Relaxed crystal structures

BaPt6B4 (P-3m1), relaxed in r2SCAN:
{"group": "P-3m1", "cell": {"a": 6.221, "c": 5.257}, "sites": [["Ba", "1a", 0, 0, 0], ["Pt", "6i", 0.4815, 0.5185, 0.2515], ["B", "2d", "1/3", "2/3", 0.575], ["B", "2d", "1/3", "2/3", 0.923]]}

NaPt3B2 (P6/mmm), relaxed in r2SCAN:
{"group": "P6/mmm", "cell": {"a": 5.495, "c": 3.12}, "sites": [["Na", "1a", 0, 0, 0], ["Pt", "3g", 0.5, 0, 0.5], ["B", "2c", "1/3", "2/3", 0]]}

KPt6B4 (P-3m1), relaxed in r2SCAN:
{"group": "P-3m1", "cell": {"a": 6.145, "c": 5.277}, "sites": [["K", "1a", 0, 0, 0], ["Pt", "6i", 0.4824, 0.5176, 0.2509], ["B", "2d", "1/3", "2/3", 0.5731], ["B", "2d", "1/3", "2/3", 0.9265]]}

KPt2B2 (I4/mmm), relaxed in PBEsol:
{"group": "I4/mmm", "cell": {"a": 3.807, "c": 11.994}, "sites": [["K", "2a", 0, 0, 0], ["Pt", "4d", 0, 0.5, 0.25], ["B", "4e", 0, 0, 0.3334]]}

KPt2B2 (Cmcm), relaxed in r2SCAN:
{"group": "Cmcm", "cell": {"a": 6.598, "b": 5.184, "c": 11.783}, "sites": [["K", "4c", 0, 0.2497, 0.25], ["Pt", "8e", 0.2068, 0, 0], ["B", "8f", 0, 0.3225, 0.5067]]}

BaPt2B2 (Cmcm), relaxed in r2SCAN:
{"group": "Cmcm", "cell": {"a": 6.679, "b": 5.211, "c": 11.347}, "sites": [["Ba", "4c", 0, 0.213, 0.25], ["Pt", "8e", 0.2047, 0, 0], ["B", "8f", 0, 0.3293, 0.5185]]}

NaPtB (Pbam), relaxed in r2SCAN:
{"group": "Pbam", "cell": {"a": 6.696, "b": 5.299, "c": 5.146}, "sites": [["Na", "4h", 0.1196, 0.248, 0.5], ["Pt", "4g", 0.2024, -0.0117, 0], ["B", "4g", -0.0023, 0.3292, 0]]}

Na2Pt2B (P4/mbm), relaxed in PBEsol:
{"group": "P4/mbm", "cell": {"a": 5.621, "c": 5.038}, "sites": [["Na", "4h", 0.3291, 0.8291, 0.5], ["Pt", "4g", 0.1655, 0.6655, 0], ["B", "2a", 0, 0, 0]]}

Li2Pt2B (P4/mbm), relaxed in r2SCAN:
{"group": "P4/mbm", "cell": {"a": 5.58, "c": 4.357}, "sites": [["Li", "4h", 0.3377, 0.8377, 0.5], ["Pt", "4g", 0.1654, 0.6654, 0], ["B", "2a", 0, 0, 0]]}

NaPtB (Pbam), relaxed in PBEsol:
{"group": "Pbam", "cell": {"a": 6.667, "b": 5.281, "c": 5.169}, "sites": [["Na", "4h", 0.1204, 0.2491, 0.5], ["Pt", "4g", 0.2025, -0.0087, 0], ["B", "4g", -0.0019, 0.328, 0]]}

Mg2Pt2B (P4/mbm), relaxed in PBEsol:
{"group": "P4/mbm", "cell": {"a": 5.748, "c": 4.49}, "sites": [["Mg", "4h", 0.3337, 0.8337, 0.5], ["Pt", "4g", 0.1655, 0.6655, 0], ["B", "2a", 0, 0, 0]]}

Na3Pt4B2 (Amm2), relaxed in PBEsol:
{"group": "Amm2", "cell": {"a": 4.999, "b": 7.972, "c": 7.731}, "sites": [["Na", "2a", 0, 0, 0], ["Na", "4d", 0, 0.1651, 0.4039], ["Pt", "2b", 0.5, 0, 0.22], ["Pt", "2b", 0.5, 0, 0.558], ["Pt", "4e", 0.5, 0.1656, 0.8848], ["B", "4e", 0.5, 0.2489, 0.1355]]}

Na2Pt2B (P4/mbm), relaxed in r2SCAN:
{"group": "P4/mbm", "cell": {"a": 5.648, "c": 5.01}, "sites": [["Na", "4h", 0.3301, 0.8301, 0.5], ["Pt", "4g", 0.1656, 0.6656, 0], ["B", "2a", 0, 0, 0]]}
